Relaxed point defects in AlTaO4 (Pbcn)

Each is one defect in a periodic cell, named by the atoms that it adds and removes. Nearby atoms may have rearranged, and its site needn't be the most stable one. Unless it was free, the lattice is the bulk crystal's, which may come from another functional.

One Ta vacancy (Al16O64Ta15, charge +3, atomic moments summing to 1.7 μB), loosely relaxed in r2SCAN:
95
Lattice="0 0 -9.5181 8.9454 0 -4.7591 0 -11.2861 0" pbc="T T T"
O 8.078 -7.592 -12.711
O 7.739 -3.587 -12.301
O 7.815 -6.352 -12.207
O 7.863 -0.695 -12.219
O 5.705 -5.074 -11.568
O 5.55 -10.63 -11.536
O 5.72 -7.857 -11.529
O 5.5 -2.135 -11.529
Al 6.67 -6.428 -10.673
Ta 4.49 -3.799 -10.727
Al 4.483 -0.783 -10.711
Al 8.909 -0.773 -10.67
Ta 6.543 -9.41 -10.445
O 3.408 -10.636 -9.896
O 7.899 -10.643 -9.9
O 3.134 -7.873 -9.872
O 7.692 -7.834 -9.922
O 3.319 -5.041 -9.897
O 7.739 -5.049 -9.902
O 3.488 -2.152 -9.909
O 7.929 -2.134 -9.888
O 1.138 -6.108 -9.276
O 5.617 -6.362 -9.156
O 1.232 -3.532 -9.158
O 1.114 -0.688 -9.214
O 5.499 -0.641 -9.153
O 5.706 -3.55 -9.149
O 5.396 -9.233 -9.021
Al 2.193 -4.925 -8.351
Al 6.697 -4.919 -8.354
Al 0.024 -10.929 -8.327
Al 4.369 -10.624 -8.286
Ta 2.271 -1.992 -8.325
Ta 6.702 -1.911 -8.332
Ta 4.399 -7.522 -8.243
O 0.707 -7.842 -7.953
O 7.907 -9.202 -7.559
O 7.731 -6.312 -7.559
O 3.369 -9.203 -7.519
O 3.177 -6.308 -7.504
O 3.244 -3.578 -7.53
O 7.717 -3.549 -7.538
O 3.393 -0.677 -7.476
O 7.9 -0.637 -7.485
O 0.914 -10.519 -6.867
O 5.486 -10.673 -6.782
O 5.635 -7.798 -6.763
O 1.188 -5.001 -6.767
O 5.649 -5.044 -6.804
O 5.481 -2.159 -6.767
O 0.997 -2.102 -6.764
O 1.133 -7.784 -6.645
Ta 6.731 -9.454 -5.965
Al 6.727 -6.378 -6.003
Ta 4.474 -3.78 -5.957
Al 4.501 -0.796 -5.962
Ta 2.267 -9.497 -5.888
Al 2.209 -6.336 -5.933
Ta 0.003 -3.768 -5.928
O 7.751 -7.787 -5.399
O 3.218 -7.808 -5.181
O 7.745 -5.012 -5.166
O 3.488 -2.153 -5.151
O 7.97 -2.106 -5.158
O 3.475 -10.704 -5.119
O 3.299 -5.052 -5.112
O 8.049 -10.515 -5.01
O 1.022 -9.197 -4.361
O 5.553 -9.192 -4.38
O 1.199 -6.322 -4.387
O 5.748 -6.326 -4.42
O 5.711 -3.58 -4.386
O 1.244 -3.549 -4.381
O 5.58 -0.679 -4.434
O 1.061 -0.629 -4.422
Al -0.001 -10.579 -3.573
Al 4.597 -10.636 -3.605
Ta 0.004 -7.557 -3.557
Ta 4.526 -7.523 -3.65
Al 2.255 -4.924 -3.563
Al 6.748 -4.936 -3.609
Ta 6.704 -2 -3.582
Ta 2.26 -1.915 -3.582
O 3.527 -9.242 -2.903
O 3.271 -3.554 -2.782
O 3.465 -0.648 -2.756
O 3.301 -6.375 -2.748
O 1.043 -10.639 -2.006
O 1.23 -7.836 -1.992
O 1.209 -5.038 -2.038
O 1.033 -2.137 -2.036
Ta 2.401 -9.413 -1.447
Al 2.229 -6.425 -1.191
Ta 0.006 -3.781 -1.218
Al 0.06 -0.779 -1.239

One Ta vacancy (Al16O64Ta15, charge -4, atomic moments summing to 0.8 μB), loosely relaxed in r2SCAN:
95
Lattice="0 0 -9.5181 8.9454 0 -4.7591 0 -11.2861 0" pbc="T T T"
Al 6.759 -4.914 -13.049
O 7.83 -9.352 -12.286
O 7.681 -3.391 -12.338
O 7.901 -0.677 -12.277
O 7.893 -5.774 -11.967
O 5.478 -10.654 -11.548
O 5.775 -7.691 -11.498
O 5.623 -4.931 -11.527
O 5.46 -2.077 -11.534
Ta 8.836 -3.969 -10.878
Ta 6.765 -9.378 -10.823
Al 6.792 -6.341 -10.689
Ta 4.463 -3.704 -10.705
Al 8.913 -0.801 -10.721
Al 4.434 -0.699 -10.733
Ta 2.166 -9.379 -10.627
O 3.444 -10.654 -9.899
O 7.885 -10.685 -9.887
O 7.743 -7.76 -9.898
O 3.21 -7.724 -9.922
O 3.307 -4.974 -9.9
O 7.897 -2.175 -9.923
O 3.433 -2.088 -9.91
O 7.743 -4.961 -9.694
O 5.681 -6.272 -9.154
O 1.243 -6.207 -9.197
O 1.026 -0.709 -9.159
O 5.498 -0.66 -9.173
O 1.124 -9.37 -9.143
O 5.447 -9.159 -9.143
O 1.225 -3.561 -9.125
O 5.668 -3.53 -9.097
Al 8.935 -10.562 -8.352
Ta 6.715 -1.896 -8.374
Al -0.001 -10.501 -8.331
Al 4.49 -10.54 -8.34
Ta 4.521 -7.585 -8.346
Ta 8.943 -7.572 -8.331
Al 2.287 -4.935 -8.329
Al 6.679 -4.918 -8.261
Ta 2.211 -1.908 -8.293
O 3.453 -9.193 -7.561
O 7.931 -9.204 -7.568
O 3.286 -3.532 -7.55
O 3.289 -6.302 -7.537
O 7.744 -6.303 -7.484
O 7.69 -3.52 -7.478
O 7.909 -0.671 -7.514
O 3.414 -0.646 -7.517
O 1.014 -10.718 -6.777
O 5.503 -10.627 -6.809
O 5.633 -7.726 -6.769
O 0.981 -2.189 -6.763
O 5.477 -2.091 -6.753
O 1.344 -4.986 -6.745
O 5.673 -5.006 -6.728
O 1.338 -7.793 -6.597
Ta 2.15 -9.344 -6.049
Al 2.284 -6.409 -5.954
Al 4.462 -0.646 -5.973
Ta 6.777 -9.342 -5.874
Al 6.728 -6.413 -5.907
Ta 4.486 -3.713 -5.945
Ta 8.939 -3.744 -5.948
O 7.637 -7.827 -5.295
O 3.462 -2.094 -5.177
O 7.927 -2.111 -5.167
O 7.922 -10.699 -5.129
O 3.415 -10.621 -5.126
O 3.343 -7.721 -5.122
O 3.32 -4.99 -5.117
O 7.777 -4.998 -5.112
O 5.485 -9.186 -4.352
O 1.213 -6.293 -4.384
O 1.215 -3.552 -4.405
O 5.703 -3.521 -4.379
O 1.004 -0.684 -4.417
O 5.48 -0.607 -4.422
O 1.007 -9.205 -4.349
O 5.746 -6.286 -4.33
Al 4.409 -10.528 -3.588
Ta 4.474 -7.56 -3.556
Al 2.224 -4.912 -3.598
Ta 2.195 -1.945 -3.626
Ta 6.68 -1.841 -3.61
O 3.505 -9.134 -2.767
O 3.228 -3.528 -2.782
O 3.393 -0.67 -2.776
O 3.28 -6.265 -2.749
O 1.036 -10.665 -2.044
O 1.221 -7.757 -2.006
O 1.195 -4.993 -2.021
O 1.004 -2.122 -1.998
Al 2.241 -6.378 -1.218
Al 0.012 -0.731 -1.205

One Ta vacancy (Al16O64Ta15, charge -2, atomic moments summing to 0.9 μB), loosely relaxed in r2SCAN:
95
Lattice="0 0 -9.5181 8.9454 0 -4.7591 0 -11.2861 0" pbc="T T T"
O 8.674 -6.883 -12.868
O 7.797 -9.387 -12.279
O 7.713 -3.502 -12.29
O 7.923 -0.7 -12.259
O 7.765 -6.11 -12.21
O 5.486 -10.691 -11.531
O 5.734 -7.738 -11.501
O 5.691 -4.99 -11.532
O 5.459 -2.147 -11.508
Ta 6.755 -9.406 -10.805
Al 6.704 -6.417 -10.677
Ta 4.478 -3.753 -10.717
Ta 8.938 -3.767 -10.733
Al 4.46 -0.723 -10.707
Al 8.943 -0.737 -10.709
Ta 2.174 -9.391 -10.623
O 3.438 -10.676 -9.883
O 7.902 -10.678 -9.866
O 7.739 -7.759 -9.914
O 3.148 -7.689 -9.908
O 3.208 -5.036 -9.885
O 7.746 -4.999 -9.883
O 3.455 -2.135 -9.907
O 7.936 -2.135 -9.911
O 1.112 -9.341 -9.15
O 5.651 -6.269 -9.161
O 1.025 -0.696 -9.162
O 5.511 -0.669 -9.159
O 5.418 -9.14 -9.14
O 1.242 -3.597 -9.11
O 5.686 -3.545 -9.131
Al 0.003 -10.478 -8.333
Al 4.49 -10.534 -8.33
Ta 4.488 -7.59 -8.333
Al 6.708 -4.926 -8.331
Ta 2.238 -1.859 -8.323
Ta 6.71 -1.892 -8.328
Al 2.379 -4.797 -8.244
O 3.447 -9.184 -7.559
O 7.938 -9.197 -7.573
O 3.201 -6.274 -7.573
O 7.742 -6.287 -7.54
O 3.317 -3.467 -7.523
O 7.729 -3.545 -7.531
O 7.917 -0.676 -7.504
O 3.431 -0.642 -7.502
O 1.021 -10.692 -6.781
O 5.509 -10.63 -6.805
O 5.612 -7.709 -6.783
O 1.219 -4.985 -6.813
O 5.675 -4.982 -6.774
O 1.026 -2.133 -6.75
O 5.503 -2.093 -6.741
O 1.334 -7.808 -6.558
Ta 2.17 -9.346 -6.021
Al 2.253 -6.402 -5.96
Al 6.716 -6.4 -5.965
Ta 6.795 -9.356 -5.899
Ta 4.511 -3.719 -5.929
Al 4.481 -0.65 -5.948
O 7.619 -7.812 -5.341
O 3.281 -4.972 -5.17
O 7.924 -10.701 -5.128
O 3.438 -10.635 -5.102
O 3.343 -7.718 -5.146
O 7.777 -4.998 -5.135
O 3.474 -2.1 -5.146
O 7.94 -2.141 -5.149
O 5.502 -9.2 -4.359
O 1.215 -6.272 -4.384
O 5.718 -6.271 -4.39
O 1.222 -3.543 -4.377
O 5.701 -3.525 -4.366
O 1.033 -0.673 -4.4
O 5.513 -0.646 -4.391
O 1.019 -9.199 -4.326
Al 0.003 -10.558 -3.576
Al 4.439 -10.539 -3.567
Ta 0.008 -7.573 -3.59
Ta 4.51 -7.606 -3.613
Al 2.246 -4.91 -3.61
Al 6.704 -4.884 -3.608
Ta 2.242 -1.893 -3.591
Ta 6.72 -1.869 -3.575
O 3.507 -9.137 -2.767
O 3.346 -6.235 -2.826
O 3.242 -3.544 -2.773
O 3.42 -0.667 -2.739
O 1.039 -10.672 -2.033
O 1.225 -7.718 -1.987
O 1.219 -5.048 -1.98
O 1.019 -2.132 -1.988
Al 2.37 -6.406 -1.368
Ta 0.019 -3.755 -1.199
Al 0.008 -0.738 -1.197

One Ta vacancy (Al16O64Ta15, atomic moments summing to 0.9 μB), loosely relaxed in r2SCAN:
95
Lattice="0 0 -9.5181 8.9454 0 -4.7591 0 -11.2861 0" pbc="T T T"
O 8.297 -7.346 -13.23
Ta 6.726 -1.876 -13.093
O 7.796 -6.312 -12.473
O 7.815 -9.386 -12.253
O 7.716 -3.566 -12.297
O 7.919 -0.696 -12.252
O 5.492 -10.683 -11.53
O 5.768 -7.737 -11.511
O 5.716 -5.027 -11.533
O 5.468 -2.147 -11.507
Ta 6.745 -9.416 -10.78
Ta 4.494 -3.75 -10.727
Al 4.464 -0.728 -10.712
Al 8.942 -0.735 -10.697
Ta 2.161 -9.383 -10.625
Al 6.68 -6.424 -10.649
O 3.432 -10.667 -9.897
O 7.743 -7.754 -9.895
O 3.201 -7.68 -9.876
O 7.762 -5.051 -9.934
O 3.227 -5.034 -9.874
O 3.463 -2.137 -9.912
O 7.939 -2.133 -9.916
O 7.904 -10.657 -9.835
O 1.016 -0.677 -9.158
O 5.508 -0.659 -9.154
O 1.109 -9.323 -9.146
O 5.44 -9.151 -9.099
O 5.665 -6.289 -9.124
O 1.252 -3.586 -9.119
O 5.704 -3.551 -9.147
Al 4.449 -10.552 -8.364
Al 0.01 -10.494 -8.328
Ta 4.484 -7.591 -8.316
Al 6.73 -4.915 -8.347
Ta 2.236 -1.858 -8.339
Ta 6.707 -1.899 -8.327
Al 2.396 -4.783 -8.244
O 3.227 -6.274 -7.557
O 3.495 -9.177 -7.521
O 7.948 -9.139 -7.46
O 7.76 -6.281 -7.486
O 3.312 -3.457 -7.52
O 7.741 -3.542 -7.548
O 3.428 -0.629 -7.505
O 7.899 -0.649 -7.494
O 1.023 -10.686 -6.769
O 5.519 -10.676 -6.798
O 1.193 -5.01 -6.849
O 5.665 -4.968 -6.8
O 1.023 -2.135 -6.757
O 5.764 -7.742 -6.695
O 5.493 -2.089 -6.746
O 1.32 -7.814 -6.589
Ta 6.662 -9.466 -5.989
Ta 2.15 -9.342 -6.002
Al 2.23 -6.395 -5.977
Al 6.674 -6.281 -5.967
Ta 0.009 -3.752 -5.972
Al 8.942 -0.725 -5.95
Ta 4.492 -3.717 -5.928
Al 4.425 -0.708 -5.924
O 3.338 -7.712 -5.151
O 3.267 -4.971 -5.178
O 3.467 -10.623 -5.109
O 7.904 -10.643 -5.128
O 7.756 -4.953 -5.138
O 3.455 -2.109 -5.145
O 7.938 -2.122 -5.148
O 7.802 -7.539 -5.008
O 5.565 -9.17 -4.385
O 1.224 -6.264 -4.383
O 5.686 -6.244 -4.413
O 1.219 -3.543 -4.375
O 5.68 -3.511 -4.366
O 1.035 -0.658 -4.392
O 5.522 -0.645 -4.399
O 1.008 -9.177 -4.301
Al 0.007 -10.549 -3.554
Al 4.457 -10.541 -3.569
Ta 4.48 -7.588 -3.616
Ta 0.022 -7.534 -3.59
Al 2.252 -4.894 -3.608
Al 6.661 -4.869 -3.623
Ta 2.236 -1.882 -3.574
O 3.535 -9.12 -2.787
O 3.354 -6.228 -2.82
O 3.249 -3.54 -2.771
O 3.427 -0.655 -2.744
O 1.038 -10.663 -2.021
O 1.249 -7.7 -1.958
O 1.23 -5.043 -1.972
O 1.014 -2.117 -1.983
Al 2.401 -6.39 -1.351
Ta 0.035 -3.739 -1.208

One Ta vacancy (Al16O64Ta15, charge +2, atomic moments summing to 0.8 μB), loosely relaxed in r2SCAN:
95
Lattice="0 0 -9.5181 8.9454 0 -4.7591 0 -11.2861 0" pbc="T T T"
O 8.229 -7.457 -13.21
Ta 6.746 -1.877 -13.087
O 7.822 -6.377 -12.509
O 7.782 -9.419 -12.267
O 7.715 -3.563 -12.299
O 7.921 -0.615 -12.266
O 5.511 -10.657 -11.5
O 5.789 -7.755 -11.516
O 5.721 -5.038 -11.534
O 5.483 -2.146 -11.507
Ta 4.496 -3.746 -10.728
Al 4.466 -0.75 -10.703
Ta 2.181 -9.392 -10.632
Ta 6.667 -9.396 -10.64
Al 6.671 -6.409 -10.639
O 3.442 -10.666 -9.897
O 7.745 -7.754 -9.902
O 3.233 -7.691 -9.882
O 3.236 -5.039 -9.864
O 7.758 -5.048 -9.93
O 3.466 -2.146 -9.907
O 7.934 -2.113 -9.923
O 7.91 -10.629 -9.849
O 5.706 -3.545 -9.151
O 1.035 -0.662 -9.177
O 1.127 -9.302 -9.144
O 5.431 -9.163 -9.075
O 5.653 -6.299 -9.113
O 1.247 -3.576 -9.126
O 5.507 -0.651 -9.146
Al 0.059 -10.512 -8.361
Al 4.418 -10.581 -8.345
Ta 4.46 -7.554 -8.294
Al 6.725 -4.893 -8.344
Ta 2.231 -1.867 -8.343
Ta 6.714 -1.892 -8.332
Al 2.368 -4.776 -8.25
O 3.15 -6.314 -7.552
O 3.444 -9.158 -7.498
O 7.962 -9.128 -7.491
O 7.752 -6.274 -7.483
O 3.302 -3.462 -7.514
O 7.74 -3.535 -7.546
O 3.416 -0.636 -7.483
O 7.902 -0.633 -7.51
O 1.053 -10.661 -6.77
O 5.5 -10.675 -6.797
O 1.177 -4.998 -6.841
O 5.645 -4.977 -6.808
O 1.005 -2.119 -6.774
O 5.758 -7.75 -6.706
O 5.501 -2.098 -6.747
O 1.223 -7.784 -6.644
Ta 6.666 -9.476 -6.006
Al 6.656 -6.275 -5.969
Ta 0.004 -3.739 -5.96
Ta 2.241 -9.451 -5.924
Al 2.224 -6.357 -5.947
Ta 4.486 -3.711 -5.925
Al 4.469 -0.753 -5.932
Al 0 -0.73 -5.948
O 3.303 -7.733 -5.173
O 3.265 -4.984 -5.172
O 3.478 -10.647 -5.099
O 7.924 -10.622 -5.147
O 7.756 -4.962 -5.141
O 3.464 -2.106 -5.142
O 7.947 -2.115 -5.141
O 7.806 -7.567 -5
O 5.563 -9.177 -4.407
O 1.035 -9.138 -4.367
O 1.21 -6.272 -4.394
O 5.691 -6.261 -4.409
O 1.222 -3.531 -4.379
O 5.686 -3.498 -4.369
O 1.054 -0.632 -4.407
O 5.543 -0.642 -4.389
Al 0.018 -10.544 -3.565
Ta 4.47 -7.595 -3.632
Al 2.247 -4.88 -3.599
Al 6.653 -4.861 -3.628
Ta 2.243 -1.876 -3.568
Al 4.503 -10.554 -3.545
Ta 0.016 -7.506 -3.542
O 3.546 -9.131 -2.798
O 3.358 -6.238 -2.835
O 3.251 -3.533 -2.769
O 3.448 -0.65 -2.748
O 1.054 -10.641 -2.041
O 1.257 -7.705 -1.965
O 1.23 -5.048 -1.973
O 1.016 -2.111 -1.996
Al 2.416 -6.382 -1.348
Ta 0.031 -3.734 -1.208
Al 0.002 -0.725 -1.209

One Al vacancy (Al15O64Ta16, charge -3), loosely relaxed in r2SCAN:
95
Lattice="0 0 -9.5181 8.9454 0 -4.7591 0 -11.2861 0" pbc="T T T"
Al 6.725 -4.934 -13.088
O 7.761 -6.282 -12.279
O 7.726 -3.551 -12.29
O 7.865 -9.043 -12.212
O 7.799 -0.776 -12.165
O 5.498 -10.649 -11.532
O 5.669 -7.73 -11.483
O 5.678 -4.998 -11.533
O 5.451 -2.133 -11.517
Ta 6.728 -9.394 -10.752
Ta 2.219 -9.394 -10.665
Al 2.22 -6.379 -10.686
Al 6.728 -6.379 -10.729
Ta 4.473 -3.74 -10.708
Ta 8.94 -3.735 -10.725
Al 4.474 -0.744 -10.707
O 3.451 -10.648 -9.883
O 7.905 -10.636 -9.872
O 3.281 -7.73 -9.932
O 7.713 -7.738 -9.883
O 3.272 -4.998 -9.883
O 7.757 -4.995 -9.883
O 3.499 -2.135 -9.897
O 7.948 -2.117 -9.889
O 1.15 -0.777 -9.25
O 1.087 -9.043 -9.202
O 5.68 -6.265 -9.163
O 5.529 -0.649 -9.159
O 5.48 -9.165 -9.125
O 1.189 -6.283 -9.136
O 1.224 -3.551 -9.123
O 5.711 -3.539 -9.129
Al 4.484 -10.542 -8.327
Ta 0 -7.672 -8.332
Ta 4.497 -7.542 -8.339
Al 2.223 -4.936 -8.328
Al 6.717 -4.913 -8.331
Ta 2.226 -1.874 -8.316
Ta 6.732 -1.895 -8.325
O 3.461 -9.166 -7.546
O 7.939 -9.167 -7.539
O 3.277 -6.297 -7.501
O 7.753 -6.279 -7.504
O 3.26 -3.573 -7.525
O 7.721 -3.536 -7.527
O 7.924 -0.663 -7.507
O 3.459 -0.632 -7.505
O 5.504 -10.633 -6.785
O 5.685 -7.722 -6.773
O 1.205 -4.997 -6.756
O 5.673 -4.996 -6.779
O 1.11 -10.677 -6.661
O 1.237 -7.75 -6.729
O 1.011 -2.12 -6.74
O 5.49 -2.111 -6.742
Ta 2.207 -9.417 -5.995
Al 6.701 -6.38 -5.956
Al -0.001 -0.683 -6.021
Ta 6.741 -9.415 -5.903
Al 2.247 -6.383 -5.941
Ta 4.475 -3.743 -5.947
Al 4.473 -0.711 -5.948
O 7.84 -10.676 -5.233
O 7.713 -7.747 -5.169
O 3.458 -2.112 -5.157
O 7.938 -2.118 -5.157
O 3.446 -10.633 -5.112
O 3.264 -7.723 -5.123
O 3.275 -4.998 -5.118
O 7.745 -4.997 -5.141
O 1.01 -9.168 -4.359
O 5.489 -9.165 -4.351
O 1.196 -6.279 -4.394
O 5.672 -6.296 -4.395
O 5.687 -3.574 -4.373
O 1.228 -3.537 -4.371
O 1.026 -0.664 -4.388
O 5.489 -0.632 -4.393
Al 0.002 -10.554 -3.569
Al 4.464 -10.541 -3.57
Ta 0.002 -7.555 -3.569
Ta 4.452 -7.543 -3.559
Al 2.231 -4.914 -3.565
Ta 2.217 -1.895 -3.568
Ta 6.721 -1.875 -3.58
O 3.469 -9.164 -2.77
O 3.238 -3.539 -2.769
O 3.27 -6.267 -2.734
O 3.421 -0.648 -2.739
O 1.042 -10.637 -2.024
O 1.237 -7.738 -2.015
O 1.191 -4.995 -2.014
O 1.002 -2.121 -2.008
Ta 0.007 -3.735 -1.17
Al 0.003 -0.682 -1.116

One Al vacancy (Al15O64Ta16, charge -1), loosely relaxed in r2SCAN:
95
Lattice="0 0 -9.5181 8.9454 0 -4.7591 0 -11.2861 0" pbc="T T T"
Al 6.692 -4.9 -13.071
Ta 6.734 -1.894 -13.07
Ta 8.835 -7.62 -13.031
O 7.718 -6.298 -12.257
O 7.72 -3.561 -12.277
O 7.817 -9.034 -12.187
O 7.801 -0.77 -12.159
O 5.484 -10.66 -11.528
O 5.612 -7.748 -11.466
O 5.656 -5.013 -11.518
O 5.446 -2.153 -11.514
Al 8.944 -0.704 -10.776
Ta 6.706 -9.422 -10.726
Al 6.664 -6.388 -10.694
Ta 4.447 -3.752 -10.683
Ta 8.936 -3.756 -10.7
Al 4.471 -0.768 -10.706
O 7.891 -10.657 -9.863
O 3.42 -10.63 -9.89
O 3.135 -7.843 -9.86
O 7.684 -7.743 -9.872
O 3.251 -5.053 -9.876
O 7.731 -5.017 -9.878
O 3.496 -2.148 -9.888
O 7.943 -2.129 -9.861
O 0.545 -9.423 -9.427
O 1.187 -0.798 -9.242
O 5.462 -9.173 -9.109
O 1.155 -6.352 -9.122
O 5.636 -6.299 -9.131
O 1.22 -3.575 -9.116
O 5.701 -3.537 -9.113
O 5.522 -0.646 -9.148
Ta 4.436 -7.576 -8.354
Ta 8.919 -7.552 -8.35
Al 4.471 -10.567 -8.327
Al 8.928 -10.579 -8.338
Al 2.206 -4.957 -8.319
Al 6.701 -4.907 -8.324
Ta 2.236 -1.9 -8.286
Ta 6.734 -1.897 -8.308
O 3.47 -9.193 -7.523
O 7.931 -9.182 -7.535
O 3.266 -6.332 -7.49
O 7.741 -6.286 -7.5
O 3.254 -3.603 -7.517
O 7.712 -3.536 -7.51
O 3.475 -0.639 -7.495
O 7.897 -0.621 -7.408
O 5.556 -10.622 -6.751
O 1.231 -7.807 -6.784
O 1.18 -5.035 -6.753
O 5.664 -5.015 -6.774
O 1.107 -10.697 -6.668
O 5.715 -7.763 -6.733
O 1.003 -2.144 -6.73
O 5.49 -2.121 -6.74
Ta 2.198 -9.455 -5.966
Ta 6.683 -9.292 -5.969
Al 2.233 -6.407 -5.942
Al 6.716 -6.325 -5.945
Ta 4.462 -3.76 -5.94
Al 4.488 -0.738 -5.943
O 7.681 -7.691 -5.152
O 3.47 -2.12 -5.151
O 3.465 -10.659 -5.114
O 8.319 -10.236 -5.064
O 3.263 -7.745 -5.12
O 3.27 -5.023 -5.111
O 7.738 -4.977 -5.111
O 7.961 -2.061 -5.144
O 0.998 -9.178 -4.358
O 5.508 -9.166 -4.351
O 1.189 -6.306 -4.396
O 5.659 -6.272 -4.39
O 1.227 -3.558 -4.368
O 5.679 -3.565 -4.37
O 1.014 -0.684 -4.389
O 5.571 -0.603 -4.426
Al 4.508 -10.58 -3.594
Ta 4.467 -7.508 -3.583
Al 2.225 -4.93 -3.556
Ta 2.227 -1.91 -3.58
O 3.451 -9.216 -2.806
O 3.231 -3.561 -2.758
O 3.444 -0.668 -2.754
O 3.246 -6.314 -2.712
O 1.084 -10.703 -2.087
O 1.217 -7.784 -1.995
O 1.166 -5.017 -2.007
O 1.018 -2.144 -2.012
Ta 2.268 -9.433 -1.323
Al 2.166 -6.398 -1.165
Ta 0.009 -3.731 -1.162
Al 0.103 -0.723 -1.137

One Al vacancy (Al15O64Ta16, charge +1), loosely relaxed in r2SCAN:
95
Lattice="0 0 -9.5181 8.9454 0 -4.7591 0 -11.2861 0" pbc="T T T"
Al 6.762 -5.035 -13.071
O 8.715 -10.507 -12.417
O 7.785 -6.351 -12.266
O 7.688 -3.537 -12.307
O 8.026 -9.284 -12.195
O 5.588 -10.658 -11.537
O 5.765 -7.825 -11.511
O 5.69 -5.034 -11.541
O 5.528 -2.104 -11.533
Ta 2.246 -9.408 -10.673
Al 6.758 -6.403 -10.711
Ta 4.498 -3.765 -10.688
Ta 8.931 -3.734 -10.71
Al 4.509 -0.742 -10.703
Ta 6.65 -9.414 -10.521
O 3.471 -10.652 -9.887
O 7.932 -10.692 -9.88
O 7.722 -7.789 -9.91
O 3.317 -7.729 -9.947
O 3.284 -5 -9.903
O 7.76 -4.995 -9.892
O 3.508 -2.135 -9.926
O 7.92 -2.069 -9.947
O 1.133 -0.709 -9.286
O 1.115 -9.01 -9.211
O 1.207 -6.254 -9.204
O 5.684 -6.288 -9.172
O 1.208 -3.527 -9.155
O 5.461 -9.195 -9.063
O 5.715 -3.533 -9.134
O 5.519 -0.638 -9.14
Ta 0.094 -7.579 -8.435
Al 2.194 -4.9 -8.376
Ta 2.189 -1.844 -8.402
Al 4.418 -10.567 -8.287
Ta 4.454 -7.486 -8.307
Al 6.718 -4.913 -8.335
Ta 6.714 -1.88 -8.309
O 7.927 -9.163 -7.561
O 3.219 -3.553 -7.585
O 3.431 -9.153 -7.536
O 7.749 -6.275 -7.508
O 3.241 -6.247 -7.514
O 7.72 -3.518 -7.534
O 7.928 -0.659 -7.516
O 3.392 -0.64 -7.489
O 5.472 -10.656 -6.775
O 1.221 -7.749 -6.768
O 5.661 -7.718 -6.78
O 1.17 -4.966 -6.809
O 5.659 -4.991 -6.787
O 0.878 -2.028 -6.822
O 0.958 -10.638 -6.732
O 5.478 -2.123 -6.732
Ta 4.365 -3.758 -6.093
Al 6.691 -6.383 -5.966
Al 2.19 -6.339 -5.971
Al 4.453 -0.729 -5.958
Ta 6.721 -9.42 -5.939
Ta 2.313 -9.269 -5.895
Al 8.917 -0.667 -5.889
Al 0.103 -0.744 -5.794
O 7.802 -10.676 -5.231
O 7.714 -7.761 -5.155
O 3.24 -7.734 -5.16
O 3.257 -4.991 -5.151
O 3.462 -2.132 -5.157
O 3.416 -10.63 -5.133
O 7.74 -4.994 -5.134
O 7.93 -2.09 -5.097
O 1.013 -9.167 -4.376
O 5.473 -9.177 -4.374
O 1.185 -6.271 -4.417
O 5.676 -6.32 -4.399
O 5.637 -3.623 -4.385
O 1.223 -3.511 -4.406
O 5.505 -0.667 -4.375
O 1.107 -0.621 -4.339
Ta 6.517 -2.158 -3.742
Al 4.5 -10.553 -3.558
Al 2.245 -4.913 -3.595
Al 0.027 -10.533 -3.534
Ta 4.515 -7.571 -3.515
Ta 0.018 -7.535 -3.539
Ta 2.27 -1.917 -3.505
O 3.491 -9.175 -2.776
O 3.297 -6.282 -2.78
O 3.267 -3.541 -2.779
O 3.463 -0.64 -2.736
O 1.042 -10.621 -2.01
O 1.255 -7.736 -2.036
O 1.21 -4.997 -2.038
O 0.995 -2.123 -2.008
Al 2.28 -6.386 -1.225
Ta 0.021 -3.758 -1.219
